Relaxed structures from a DFT study of these cases:
- bis(ethylcyclopentadienyl)ruthenium adsorbed on a full inhibitor layer of bis(dimethylamino)dimethylsilane (bound by SiMe2(NMe2)2 + 2 H* → SiC4H13N* + C2H7N; 2.0 per nm²) on amorphous WO3 with 4.1 OH per nm² (a model of tungsten's native oxide)
- the reaction [C4H12NSi]H* + Ru(EtCp)2 → [C4H12NSi]Ru(EtCp)* + EtCpH (Ru(EtCp)2 = bis(ethylcyclopentadienyl)ruthenium) at a full inhibitor layer of bis(dimethylamino)dimethylsilane (bound by SiMe2(NMe2)2 + 2 H* → SiC4H13N* + C2H7N; 2.0 per nm²) on amorphous WO3 with 4.1 OH per nm² (a model of tungsten's native oxide)
- bis(ethylcyclopentadienyl)ruthenium adsorbed on a full inhibitor layer of bis(dimethylamino)dimethylsilane (bound by SiMe2(NMe2)2 + 2 H* → SiC4H13N* + C2H7N; 2.0 per nm²), less one molecule per cell, on amorphous WO3 with 4.1 OH per nm² (a model of tungsten's native oxide)
- the reaction O-H* + Ru(EtCp)2 → O-Ru(EtCp)* + EtCpH (Ru(EtCp)2 = bis(ethylcyclopentadienyl)ruthenium) at a full inhibitor layer of bis(dimethylamino)dimethylsilane (bound by SiMe2(NMe2)2 + 2 H* → SiC4H13N* + C2H7N; 2.0 per nm²), less one molecule per cell, on amorphous WO3 with 4.1 OH per nm² (a model of tungsten's native oxide)
- the reaction [C4H12NSi]H* + Ru(EtCp)2 → [C4H12NSi]Ru(EtCp)* + EtCpH (Ru(EtCp)2 = bis(ethylcyclopentadienyl)ruthenium) at a full inhibitor layer of bis(dimethylamino)dimethylsilane (bound by SiMe2(NMe2)2 + 2 H* → SiC4H13N* + C2H7N; 2.0 per nm²), less one molecule per cell, on amorphous WO3 with 4.1 OH per nm² (a model of tungsten's native oxide)

They can include metastable forms and reference structures, such as a clean host or a free molecule. Learned potentials proposed many of the starting structures, and made any amorphous part.

A slab (C26H57N3O75RuSi3W24), relaxed in r2SCAN+rVV10 with the first 41 atoms held:
189
Lattice="13 0 0 -6.5 11.2583 0 0 0 32.5" pbc="T T F"
O 9.265 6.312 6
O 4.03 7.802 6.834
O 5.083 1.396 6.901
O 6.802 7.093 6.996
W 8.525 6.497 7.505
O 9.619 2.319 7.848
W 5.19 7.299 7.954
O -4.59 11.031 8.09
O 8.461 4.839 8.161
O -3.351 7.589 8.39
W 5.209 1.922 8.495
O -0.436 8.037 8.541
O 4.078 3.421 8.591
O 6.772 2.964 8.651
O 0 2.267 8.779
O 4.562 5.848 8.786
O 1.914 5.646 9.039
W 8.707 3.062 9.056
O 5.324 8.605 9.173
O 6.236 0.538 9.312
O -2.498 9.727 9.434
O 3.776 1.086 9.534
O 7.17 6.813 9.628
W -1.751 8.041 9.59
W 3.143 4.679 9.686
W -3.952 10.958 9.659
O -5.116 9.355 10.006
O -2.032 6.262 10.066
O 8.383 1.628 10.191
O 9.856 3.882 10.182
O 2.038 3.284 10.321
W 0.402 2.379 10.408
O 1.269 0.734 10.642
W 6.707 8.163 10.662
O -0.513 4.042 10.75
W 7.045 0.512 11.014
O 11.819 1.503 11.228
O 2.555 7.682 11.188
O 1.342 10.29 11.179
O 3.686 5.254 11.291
O -0.996 8.367 11.286
O 5.699 9.857 11.319
W -1.924 4.968 11.411
O 5.264 7.319 11.626
O 5.391 0.138 11.764
O -3.507 10.344 11.784
O 9.211 5.699 11.982
O 7.745 7.899 12.195
W 5.143 11.243 12.24
W 3.576 7.038 12.383
O 7.189 1.729 12.489
O -1.044 6.093 12.467
O 3.254 1.615 12.612
O 10.575 3.717 12.747
O 3.486 10.959 12.728
W 3.901 0.076 12.936
O 0.602 2.815 12.873
W 8.705 6.748 13.324
W -0.795 8.138 13.314
O 1.005 8.828 13.259
O -2.772 7.682 13.391
O 2.221 6.069 13.465
O 3.605 8.456 13.569
O 6.151 11.202 13.691
O -1.437 9.721 13.786
O 4.537 5.809 13.978
O 7.166 5.93 13.984
O 7.94 0.076 14.348
O 5.293 0.986 14.265
W 6.833 1.906 14.329
W 2.271 9.758 14.259
O 8.664 2.783 14.434
O 2.696 3.463 14.398
O 6.144 3.508 14.409
O -3.758 10.877 14.537
W 0.757 3.236 14.566
W 10.205 3.668 14.596
O 9.608 5.388 14.572
O 10.982 1.767 14.66
O -0.881 4.069 14.771
O -0.518 7.346 14.815
O 8.199 8.142 14.897
W 2.961 5.231 14.979
O 3.982 10.458 15.351
O 0.5 1.755 15.53
W 6.033 5.516 15.459
W 11.743 0.464 15.643
W -4.71 9.762 15.597
O 1.266 4.783 15.745
O 1.817 9.098 15.78
H -1.575 10.511 15.942
H 3.262 1.188 16.089
O 4.413 4.622 16.103
O 6.669 10.397 16.121
O 2.911 6.727 16.181
O 5.819 7.082 16.153
O 7.04 1.658 16.279
H -1.746 6.153 16.396
O 10.216 3.583 16.517
H -2.837 7.544 16.455
H 4.758 2.87 16.581
O 7.188 4.806 16.579
H -0.097 9.962 16.672
H 3.802 9.241 16.787
H 8.8 5.679 16.899
C -1.005 10.544 16.866
C -2.398 6.742 17.038
C 3.273 1.586 17.099
H 0.286 7.609 17.068
O -3.859 9.565 17.078
H 2.511 2.358 17.194
O 11.416 0.947 17.267
Si 6.041 0.971 17.332
N 4.607 2.191 17.35
N 9.522 5.891 17.618
Si 2.621 7.342 17.631
H -1.578 10.052 17.651
H 3.085 0.796 17.823
N 3.614 8.943 17.76
H 1.951 10.222 17.768
H -1.822 7.164 17.859
H 5.547 8.113 17.913
Si 10.187 4.198 17.986
H -0.395 4.634 17.976
C 0.831 7.596 18.013
H 3.753 3.754 18.438
H 8.557 7.597 18.385
C 4.932 8.836 18.446
H 5.401 9.819 18.427
C 2.836 10.054 18.373
H 3.455 10.951 18.383
H 7.99 3.421 18.541
C 4.565 3.046 18.562
H 5.503 3.594 18.646
H 0.492 6.745 18.608
H 0.598 8.506 18.566
C -1.137 4.392 18.743
C 8.802 6.586 18.711
H -0.015 1.406 18.763
H 4.387 6.025 18.824
H 7.891 6.034 18.936
H -5.45 10.214 18.867
C 3.35 6.312 19.001
C 6.582 0.917 19.116
C 8.948 3.368 19.061
H 2.744 5.407 19.089
H 7.451 0.268 19.221
H 9.228 2.317 19.16
H -0.86 3.441 19.202
C 0.806 1.113 19.402
H 4.389 2.43 19.441
H 2.558 9.772 19.39
H -1.112 5.157 19.523
H 4.772 8.531 19.477
C -5.14 11.058 19.463
H 6.825 1.87 19.577
H -3.557 6.637 19.593
H 5.769 0.455 19.687
H -2.476 9.761 19.82
H 3.282 6.829 19.964
H 8.857 3.802 20.059
C 1.538 1.934 20.311
C -4.055 11.053 20.396
H 1.363 2.984 20.504
H 7.027 8.27 20.749
H -3.755 8.98 20.712
C -3.153 9.892 20.676
C 2.546 1.124 20.927
H 4.75 9.847 21.284
Ru 0.585 0.326 21.428
H 5.621 7.56 21.543
H 3.254 1.457 21.672
H 7.198 6.803 21.732
C 6.687 7.765 21.656
H 10.822 1.196 21.767
H -1.653 10.876 21.903
C -2.342 10.03 21.957
C 5.307 10.455 21.979
H -1.747 9.134 22.142
C 11.577 0.583 22.235
C 6.404 10.014 22.789
H -2.998 10.193 22.814
C 6.957 8.625 22.886
H -4.966 8.691 23.066
C -0.47 1.012 23.209
C -6.155 11.147 23.547
H -0.377 2.009 23.613
H 6.533 8.132 23.77
H -5.34 11.146 24.257

A slab (C26H57N3O75RuSi3W24), relaxed in r2SCAN+rVV10 with the first 41 atoms held:
189
Lattice="13 0 0 -6.5 11.2583 0 0 0 32.5" pbc="T T F"
O 9.265 6.312 6
O 4.03 7.802 6.834
O 5.083 1.396 6.901
O 6.802 7.093 6.996
W 8.525 6.497 7.505
O 9.619 2.319 7.848
W 5.19 7.299 7.954
O -4.59 11.031 8.09
O 8.461 4.839 8.161
O -3.351 7.589 8.39
W 5.209 1.922 8.495
O -0.436 8.037 8.541
O 4.078 3.421 8.591
O 6.772 2.964 8.651
O 0 2.267 8.779
O 4.562 5.848 8.786
O 1.914 5.646 9.039
W 8.707 3.062 9.056
O 5.324 8.605 9.173
O 6.236 0.538 9.312
O -2.498 9.727 9.434
O 3.776 1.086 9.534
O 7.17 6.813 9.628
W -1.751 8.041 9.59
W 3.143 4.679 9.686
W -3.952 10.958 9.659
O -5.116 9.355 10.006
O -2.032 6.262 10.066
O 8.383 1.628 10.191
O 9.856 3.882 10.182
O 2.038 3.284 10.321
W 0.402 2.379 10.408
O 1.269 0.734 10.642
W 6.707 8.163 10.662
O -0.513 4.042 10.75
W 7.045 0.512 11.014
O 11.819 1.503 11.228
O 2.555 7.682 11.188
O 1.342 10.29 11.179
O 3.686 5.254 11.291
O -0.996 8.367 11.286
O 5.703 9.851 11.329
W -1.922 4.968 11.416
O 5.265 7.317 11.625
O 5.393 0.128 11.763
O -3.506 10.336 11.784
O 9.208 5.701 11.995
O 7.741 7.912 12.209
W 5.137 11.245 12.235
W 3.574 7.042 12.386
O 7.195 1.733 12.476
O -1.04 6.096 12.462
O 3.253 1.61 12.592
O 3.48 10.972 12.729
O 10.587 3.733 12.772
W 3.901 0.074 12.93
O 0.564 2.813 12.884
W 8.712 6.764 13.329
W -0.79 8.152 13.31
O 1.005 8.848 13.256
O -2.765 7.695 13.374
O 2.223 6.069 13.461
O 3.602 8.458 13.57
O 6.13 11.241 13.693
O -1.44 9.726 13.81
O 4.541 5.799 13.974
O 7.175 5.956 14.007
O 5.296 0.991 14.243
W 6.827 1.924 14.309
O 2.675 3.457 14.347
W 2.267 9.766 14.274
O 7.94 0.087 14.36
O 8.657 2.811 14.412
O 6.138 3.526 14.359
O -3.763 10.902 14.534
W 0.743 3.227 14.577
W 10.196 3.685 14.622
O 9.619 5.416 14.593
O 10.958 1.79 14.73
O -0.89 4.067 14.816
O -0.498 7.336 14.793
W 2.966 5.205 14.96
O 8.27 8.14 14.967
O 3.98 10.462 15.366
O 0.505 1.745 15.548
W 6.025 5.498 15.455
W -4.69 9.789 15.612
W 11.74 0.464 15.664
O 1.284 4.75 15.761
O 1.808 9.096 15.786
H 3.667 1.534 15.858
H -1.529 10.559 16.02
O 4.405 4.58 16.094
O 6.659 10.369 16.084
O 7.037 1.705 16.246
O 2.914 6.709 16.155
O 5.796 7.052 16.18
H -1.628 6.262 16.43
H -2.622 7.721 16.467
O 10.135 3.622 16.551
O 7.161 4.766 16.573
H 8.931 5.891 16.662
H -0.066 9.961 16.748
H 3.919 9.125 16.789
C 3.468 1.697 16.913
C -0.951 10.578 16.941
H 2.7 2.461 17.026
H 4.951 3.049 17.046
C -2.289 6.867 17.047
O -3.861 9.691 17.119
O 11.45 0.908 17.305
H 3.149 0.775 17.394
Si 6.166 0.988 17.381
N -3.47 6.066 17.482
H 0.496 7.959 17.495
N 4.717 2.184 17.569
Si 2.821 7.208 17.67
H -1.536 10.117 17.739
N 3.742 8.847 17.77
H 1.95 9.95 17.845
H -1.761 7.211 17.935
H 5.725 8.153 17.924
Si 10.061 4.353 17.968
H -0.502 4.618 18.037
H -4.462 7.803 18.142
H 3.43 10.878 18.194
C 1.083 7.442 18.252
H 0.385 2.083 18.403
H 0.669 6.437 18.362
C 2.908 9.935 18.351
C 8.693 6.779 18.478
C 5.062 8.82 18.468
H 5.463 9.835 18.481
H 7.819 3.68 18.594
H 4.733 5.877 18.555
H 7.743 6.256 18.562
C -1.289 4.488 18.784
H 8.046 0.702 18.902
H 3.153 5.148 18.861
C 3.707 6.089 18.857
C 4.432 2.578 18.969
H 3.509 3.149 18.994
H -5.158 10.918 18.969
C 6.985 0.903 19.053
C 8.776 3.704 19.116
H 0.995 7.951 19.214
C 0.948 1.832 19.29
H -1.105 3.553 19.319
H 9.05 2.693 19.415
H 5.249 3.181 19.356
H -3.788 6.793 19.437
H 2.776 9.749 19.418
H -1.234 5.303 19.511
H 4.91 8.471 19.488
H 6.565 0.065 19.616
C 1.442 0.531 19.6
H 4.298 1.687 19.581
H 6.917 1.796 19.667
H -3.268 9.511 19.736
H 10.417 0.929 19.926
H 3.697 6.475 19.88
H 8.688 4.307 20.023
C 1.319 2.707 20.359
H 1.093 3.761 20.425
H -4.717 9.094 20.638
C -3.678 9.418 20.745
C 2.127 0.586 20.859
C 10.878 0.895 20.901
Ru 0.02 1.164 21.143
H 4.899 9.99 21.136
C 2.04 1.937 21.327
H -3.131 8.632 21.269
C -3.589 10.738 21.499
C 4.919 10.992 21.534
H 10.83 3.033 21.566
H -2.536 11.045 21.552
C 11.116 2.01 21.76
H 2.467 2.312 22.247
H 7.134 9.159 22.466
H -3.91 10.608 22.538
C 12 0.121 22.785
C 11.812 1.535 22.913
H 5.567 8.55 23
C 6.457 9.096 23.319
H -0.864 2.135 23.751
C 6.098 10.485 23.826
H 6.943 8.508 24.099
H -6.015 10.973 24.244
H 5.388 10.393 24.657

A slab (C26H57N3O75RuSi3W24), relaxed in r2SCAN+rVV10 with the first 41 atoms held:
189
Lattice="13 0 0 -6.5 11.2583 0 0 0 32.5" pbc="T T F"
O 9.265 6.312 6
O 4.03 7.802 6.834
O 5.083 1.396 6.901
O 6.802 7.093 6.996
W 8.525 6.497 7.505
O 9.619 2.319 7.848
W 5.19 7.299 7.954
O -4.59 11.031 8.09
O 8.461 4.839 8.161
O -3.351 7.589 8.39
W 5.209 1.922 8.495
O -0.436 8.037 8.541
O 4.078 3.421 8.591
O 6.772 2.964 8.651
O 0 2.267 8.779
O 4.562 5.848 8.786
O 1.914 5.646 9.039
W 8.707 3.062 9.056
O 5.324 8.605 9.173
O 6.236 0.538 9.312
O -2.498 9.727 9.434
O 3.776 1.086 9.534
O 7.17 6.813 9.628
W -1.751 8.041 9.59
W 3.143 4.679 9.686
W -3.952 10.958 9.659
O -5.116 9.355 10.006
O -2.032 6.262 10.066
O 8.383 1.628 10.191
O 9.856 3.882 10.182
O 2.038 3.284 10.321
W 0.402 2.379 10.408
O 1.269 0.734 10.642
W 6.707 8.163 10.662
O -0.513 4.042 10.75
W 7.045 0.512 11.014
O 11.819 1.503 11.228
O 2.555 7.682 11.188
O 1.342 10.29 11.179
O 3.686 5.254 11.291
O -0.996 8.367 11.286
O 5.702 9.85 11.324
W -1.922 4.967 11.413
O 5.266 7.317 11.625
O 5.393 0.128 11.763
O -3.506 10.332 11.783
O 9.209 5.702 11.992
O 7.741 7.913 12.21
W 5.137 11.243 12.231
W 3.575 7.043 12.386
O 7.195 1.732 12.478
O -1.04 6.094 12.462
O 3.25 1.601 12.603
O 3.481 10.97 12.727
O 10.58 3.728 12.763
W 3.903 0.065 12.932
O 0.572 2.803 12.861
W 8.713 6.762 13.327
W -0.789 8.146 13.311
O 1.007 8.846 13.261
O -2.765 7.695 13.373
O 2.216 6.077 13.462
O 3.603 8.459 13.571
O 6.133 11.236 13.688
O -1.436 9.722 13.809
O 4.535 5.795 13.966
O 7.175 5.947 13.995
O 5.299 0.987 14.245
W 6.828 1.921 14.311
O 2.676 3.464 14.331
W 2.269 9.766 14.275
O 7.944 0.088 14.358
O 8.658 2.812 14.42
O 6.136 3.522 14.359
O -3.757 10.884 14.538
W 0.749 3.223 14.555
W 10.201 3.683 14.613
O 9.622 5.414 14.59
O 10.962 1.788 14.719
O -0.881 4.066 14.789
O -0.502 7.332 14.795
W 2.958 5.212 14.958
O 8.27 8.126 14.971
W 6.022 5.495 15.444
O 3.983 10.462 15.363
O 0.511 1.742 15.527
W -4.688 9.775 15.617
W 11.746 0.464 15.655
H 3.628 1.51 15.849
O 1.283 4.742 15.757
O 1.813 9.107 15.793
H -1.537 10.549 16.013
O 4.4 4.585 16.089
O 6.663 10.366 16.076
O 2.909 6.716 16.153
O 5.795 7.054 16.158
O 7.034 1.7 16.25
H -1.625 6.262 16.444
O 10.165 3.622 16.542
H -2.618 7.721 16.504
O 7.158 4.769 16.565
H 8.938 5.882 16.665
H 3.899 9.161 16.792
H -0.073 9.966 16.753
C 3.44 1.686 16.904
C -0.964 10.576 16.937
H 2.668 2.446 17.017
H 4.921 3.044 16.994
C -2.286 6.858 17.07
O -3.867 9.674 17.129
O 11.462 0.911 17.297
H 3.131 0.769 17.4
Si 6.143 0.99 17.375
N 4.693 2.189 17.537
N -3.467 6.05 17.491
H 0.484 7.988 17.49
Si 2.809 7.228 17.664
H -1.551 10.117 17.735
N 3.74 8.863 17.77
H 5.719 8.149 17.87
H 1.97 9.995 17.877
Si 10.065 4.335 17.965
H -1.76 7.188 17.965
H -0.5 4.607 18.07
C 1.069 7.459 18.24
H -4.475 7.776 18.157
H 0.656 6.452 18.33
H 3.464 10.883 18.283
C 5.074 8.813 18.439
C 2.923 9.942 18.391
H 0.289 1.973 18.482
H 7.824 3.616 18.502
C 8.685 6.751 18.488
H 5.485 9.823 18.461
H 4.706 5.88 18.555
H 7.737 6.222 18.561
C -1.296 4.465 18.807
H 7.989 0.674 18.932
C 4.418 2.622 18.928
H 3.491 3.188 18.942
H 3.116 5.181 18.887
C 3.686 6.113 18.862
H -5.093 10.871 19.015
C 6.932 0.907 19.063
C 8.757 3.653 19.064
H 0.977 7.951 19.21
C 0.911 1.764 19.339
H 5.235 3.243 19.289
H -1.115 3.519 19.325
H 9.044 2.641 19.353
H 2.775 9.712 19.447
H -1.248 5.266 19.55
H -3.803 6.761 19.451
H 4.94 8.447 19.455
H 6.479 0.087 19.627
C 1.498 0.496 19.63
H 4.295 1.749 19.567
H 6.877 1.81 19.664
H 3.691 6.515 19.879
H -3.563 9.307 19.909
H 8.62 4.235 19.978
H 10.374 0.984 20.372
C 1.296 2.671 20.375
H 1.027 3.716 20.433
C 2.246 0.604 20.847
C -3.731 9.396 20.984
H 5.023 9.895 21.042
C 10.983 0.801 21.245
H -4.781 9.161 21.179
H -2.346 11.017 21.232
Ru 0.146 1.051 21.257
C 2.113 1.956 21.307
H 10.582 3.507 21.287
H -3.111 8.653 21.488
C -3.398 10.801 21.467
C 5.098 10.818 21.593
C 11.327 1.773 22.24
H 2.57 2.364 22.197
C 10.815 3.178 22.302
H -0.27 4.171 22.437
H -3.48 10.864 22.556
H 9.862 3.179 22.848
C 5.83 11.013 22.804
H -1.641 5.177 22.938
C -1.229 4.167 22.958
C 12.163 1.117 23.201
H 6.399 10.263 23.332
H -1.04 3.909 24.001
H -0.407 1.573 24.08

A slab (C22H46N2O75RuSi2W24), relaxed in r2SCAN+rVV10 with the first 41 atoms held:
172
Lattice="13 0 0 -6.5 11.2583 0 0 0 32.5" pbc="T T F"
O 9.265 6.312 6
O 4.03 7.802 6.834
O 5.083 1.396 6.901
O 6.802 7.093 6.996
W 8.525 6.497 7.505
O 9.619 2.319 7.848
W 5.19 7.299 7.954
O -4.59 11.031 8.09
O 8.461 4.839 8.161
O -3.351 7.589 8.39
W 5.209 1.922 8.495
O -0.436 8.037 8.541
O 4.078 3.421 8.591
O 6.772 2.964 8.651
O 0 2.267 8.779
O 4.562 5.848 8.786
O 1.914 5.646 9.039
W 8.707 3.062 9.056
O 5.324 8.605 9.173
O 6.236 0.538 9.312
O -2.498 9.727 9.434
O 3.776 1.086 9.534
O 7.17 6.813 9.628
W -1.751 8.041 9.59
W 3.143 4.679 9.686
W -3.952 10.958 9.659
O -5.116 9.355 10.006
O -2.032 6.262 10.066
O 8.383 1.628 10.191
O 9.856 3.882 10.182
O 2.038 3.284 10.321
W 0.402 2.379 10.408
O 1.269 0.734 10.642
W 6.707 8.163 10.662
O -0.513 4.042 10.75
W 7.045 0.512 11.014
O 11.819 1.503 11.228
O 2.555 7.682 11.188
O 1.342 10.29 11.179
O 3.686 5.254 11.291
O -0.996 8.367 11.286
O 5.696 9.834 11.34
W -1.936 4.957 11.428
O 5.274 7.293 11.622
O 5.4 0.133 11.765
O -3.501 10.392 11.778
O 9.209 5.708 11.999
O 7.733 7.892 12.204
W 5.111 11.239 12.225
O -1.023 6.079 12.446
W 3.584 7.05 12.367
O 7.211 1.712 12.511
O 3.289 1.702 12.56
O 3.453 10.974 12.707
O 0.658 2.782 12.848
O 10.559 3.728 12.789
W 3.89 0.154 12.926
W 8.735 6.782 13.343
O -2.735 7.69 13.336
W -0.764 8.171 13.279
O 1.009 8.837 13.278
O 2.318 6.007 13.415
O 3.582 8.452 13.572
O 12.579 0.008 13.694
O -1.443 9.705 13.813
O 4.604 5.825 14.033
O 7.243 5.933 14.078
O 5.271 0.965 14.23
W 6.787 1.921 14.333
W 2.295 9.765 14.349
O 7.938 0.054 14.406
O 6.078 3.51 14.395
O 8.6 2.869 14.499
W 0.726 3.232 14.522
O -3.803 11.033 14.476
O 9.677 5.448 14.58
W 10.162 3.695 14.657
O 10.891 1.8 14.803
O 2.605 3.486 14.763
O -0.897 4.057 14.75
O -0.496 7.236 14.751
O -4.701 8.248 14.885
W 3.099 5.33 15.022
H 0.485 5.844 15.123
O 3.943 10.45 15.326
O 1.081 5.1 15.407
O 0.417 1.792 15.525
W 6.134 5.514 15.563
W -4.658 9.88 15.577
W 11.697 0.445 15.701
O 1.772 9.009 15.821
O 2.857 6.757 16.141
H 2.313 7.601 16.053
O 6.693 10.446 16.099
H 4.027 1.417 16.232
O 6.966 1.647 16.216
O 4.435 4.696 16.205
H -1.266 6.104 16.174
O 5.968 7.075 16.247
O 10.283 3.776 16.589
H -2.558 7.874 16.607
O 7.173 4.688 16.686
H -3.589 6.439 16.854
O -3.709 9.814 17.004
C 3.779 1.741 17.242
H 2.933 2.426 17.197
H 5.093 3.28 17.215
N -1.508 6.15 17.177
C -2.734 7.002 17.228
O 11.365 0.855 17.331
H -1.171 10.562 17.345
H -0.248 7.829 17.367
H 0.54 3.875 17.459
Si 6.522 1.43 17.733
H 0.549 6.279 17.689
N 4.95 2.458 17.828
Si -1.864 4.429 17.796
C -0.365 6.85 17.831
H 3.533 0.881 17.862
H 3.432 8.618 17.877
H 6.8 8.564 17.919
H 0.455 10.332 17.989
C -0.453 10.938 18.079
C -0.229 3.662 18.201
H -0.352 2.58 18.278
H -2.913 7.316 18.254
H 3.504 5.999 18.432
H 8.706 1.731 18.692
H 7.814 3.251 18.655
H 6.99 6.027 18.728
C 7.731 2.188 18.891
H -0.577 6.962 18.894
C 3.355 8.181 18.862
C 6.879 8.245 18.946
H 3.695 3.557 19.118
H 9.15 5.085 19.125
H -0.866 10.788 19.079
H 6.332 10.93 19.149
C 4.627 2.994 19.175
H 0.118 4.046 19.165
C 3.393 6.785 19.164
H -4.152 10.722 19.248
C 10.139 4.677 19.331
C 6.958 6.888 19.382
H 5.426 3.657 19.504
H 3.748 10.87 19.465
H 10.019 3.721 19.844
H 7.496 2.052 19.948
H 4.507 2.167 19.875
H 2.064 10.668 19.898
H 1.77 0.976 19.977
H -2.346 5.354 20.019
Ru 5.098 7.769 20.084
C 3.232 8.91 20.089
C 6.829 9.098 20.094
C 6.843 10.592 20.056
C -4.727 11.145 20.074
C 3.085 10.396 20.197
C 3.299 6.64 20.584
C 6.959 6.892 20.814
H 6.283 10.995 20.904
H -4.221 10.886 21.007
H 3.297 5.711 21.135
C 3.2 7.949 21.153
C 6.878 8.252 21.251
H 7.015 6.024 21.455
H 9.84 0.778 21.592
C 3.353 10.945 21.592
H 4.328 10.614 21.956
H 3.111 8.172 22.205
H 6.865 8.589 22.278
H 2.6 10.603 22.305

A slab (C22H46N2O75RuSi2W24), relaxed in r2SCAN+rVV10 with the first 41 atoms held:
172
Lattice="13 0 0 -6.5 11.2583 0 0 0 32.5" pbc="T T F"
O 9.265 6.312 6
O 4.03 7.802 6.834
O 5.083 1.396 6.901
O 6.802 7.093 6.996
W 8.525 6.497 7.505
O 9.619 2.319 7.848
W 5.19 7.299 7.954
O -4.59 11.031 8.09
O 8.461 4.839 8.161
O -3.351 7.589 8.39
W 5.209 1.922 8.495
O -0.436 8.037 8.541
O 4.078 3.421 8.591
O 6.772 2.964 8.651
O 0 2.267 8.779
O 4.562 5.848 8.786
O 1.914 5.646 9.039
W 8.707 3.062 9.056
O 5.324 8.605 9.173
O 6.236 0.538 9.312
O -2.498 9.727 9.434
O 3.776 1.086 9.534
O 7.17 6.813 9.628
W -1.751 8.041 9.59
W 3.143 4.679 9.686
W -3.952 10.958 9.659
O -5.116 9.355 10.006
O -2.032 6.262 10.066
O 8.383 1.628 10.191
O 9.856 3.882 10.182
O 2.038 3.284 10.321
W 0.402 2.379 10.408
O 1.269 0.734 10.642
W 6.707 8.163 10.662
O -0.513 4.042 10.75
W 7.045 0.512 11.014
O 11.819 1.503 11.228
O 2.555 7.682 11.188
O 1.342 10.29 11.179
O 3.686 5.254 11.291
O -0.996 8.367 11.286
O 5.688 9.832 11.328
W -1.932 4.96 11.422
O 5.275 7.292 11.621
O 5.397 0.141 11.775
O -3.5 10.383 11.791
O 9.215 5.712 11.997
O 7.735 7.892 12.206
W 5.106 11.236 12.218
O -1.021 6.084 12.447
W 3.583 7.05 12.369
O 7.218 1.709 12.505
O 3.276 1.671 12.62
O 3.447 10.976 12.703
O 0.666 2.793 12.836
O 10.57 3.722 12.767
W 3.896 0.122 12.952
W 8.737 6.78 13.343
O -2.734 7.696 13.347
W -0.761 8.156 13.283
O 1.013 8.82 13.277
O 2.328 6.018 13.437
O 3.591 8.46 13.566
O 6.09 11.253 13.676
O -1.423 9.702 13.816
O 4.617 5.849 14.046
O 7.253 5.924 14.077
O 5.287 0.97 14.25
W 6.791 1.941 14.32
W 2.294 9.762 14.341
O 7.92 0.041 14.42
O 6.08 3.529 14.353
O 8.611 2.866 14.462
W 0.74 3.238 14.511
O -3.764 10.978 14.534
W 10.174 3.683 14.628
O 9.691 5.44 14.572
O 10.912 1.799 14.733
O 2.62 3.491 14.745
O -0.882 4.069 14.736
O -0.492 7.234 14.762
O -4.709 8.222 14.898
W 3.126 5.324 15.039
H 0.509 5.833 15.155
O 3.933 10.47 15.309
O 1.102 5.089 15.437
O 0.43 1.794 15.507
W 6.159 5.49 15.572
W -4.68 9.845 15.61
W 11.698 0.457 15.673
O 1.794 8.98 15.81
H 2.348 7.57 16.081
O 6.666 10.436 16.079
O 7.002 1.732 16.211
H 4.06 1.838 16.178
O 4.463 4.67 16.195
H -1.282 6.028 16.185
O 2.883 6.728 16.202
O 6.006 7.044 16.283
O 10.289 3.717 16.555
H -2.548 7.828 16.617
H -1.248 10.565 16.599
O 7.214 4.662 16.675
H -3.601 6.406 16.838
O -3.798 9.752 17.081
C 3.831 1.847 17.242
N -1.53 6.084 17.186
C -2.743 6.952 17.227
H 4.282 8.685 17.187
O 11.352 0.908 17.285
H 0.264 10.035 17.322
H 3.045 2.576 17.432
H -0.262 7.75 17.386
H 0.501 3.792 17.499
C -0.609 10.677 17.479
H 3.516 0.857 17.568
Si 6.528 1.139 17.612
H 5.299 3.188 17.686
H 0.525 6.195 17.705
Si -1.902 4.356 17.792
C -0.385 6.771 17.847
N 5.049 2.244 18.014
C -0.271 3.618 18.248
C 4.151 9.002 18.209
H 3.173 5.343 18.342
H -2.926 7.26 18.255
H -0.396 2.541 18.372
H -1.16 10.324 18.354
H 5.844 5.629 18.522
H 1.946 8.88 18.51
H 8.714 0.964 18.625
H 6.249 9.384 18.847
C 7.781 1.454 18.923
H -0.603 6.881 18.91
C 2.92 9.094 18.924
H 7.979 2.526 18.995
H 8.989 4.833 18.956
C 5.201 9.354 19.104
H 0.073 4.044 19.195
C 3.723 5.548 19.248
C 9.997 4.548 19.262
C 5.142 5.702 19.341
H 7.732 6.904 19.384
C 4.747 2.31 19.468
H 3.863 2.925 19.628
H 4.568 1.298 19.832
H 9.944 3.59 19.785
H 7.495 1.071 19.904
Ru 4.174 7.578 19.858
H 5.587 2.756 19.995
H -2.625 5.288 19.973
H 0.379 9.413 20.249
C 3.2 9.491 20.274
C 7.731 7.158 20.447
C 4.621 9.652 20.374
H 7.348 8.174 20.536
C 3.171 5.768 20.551
C 5.476 6.025 20.697
H 2.125 5.713 20.817
H 8.763 7.142 20.806
H 1.013 8.001 21.096
C 6.859 6.195 21.246
C 0.869 9.081 21.167
H 7.346 5.21 21.281
H 5.153 9.957 21.264
C 4.251 6.062 21.44
C 2.21 9.779 21.358
H 2.048 10.864 21.413
H 0.194 9.288 21.999
H 6.788 6.536 22.283
H 2.646 9.491 22.319
H 4.168 6.27 22.497
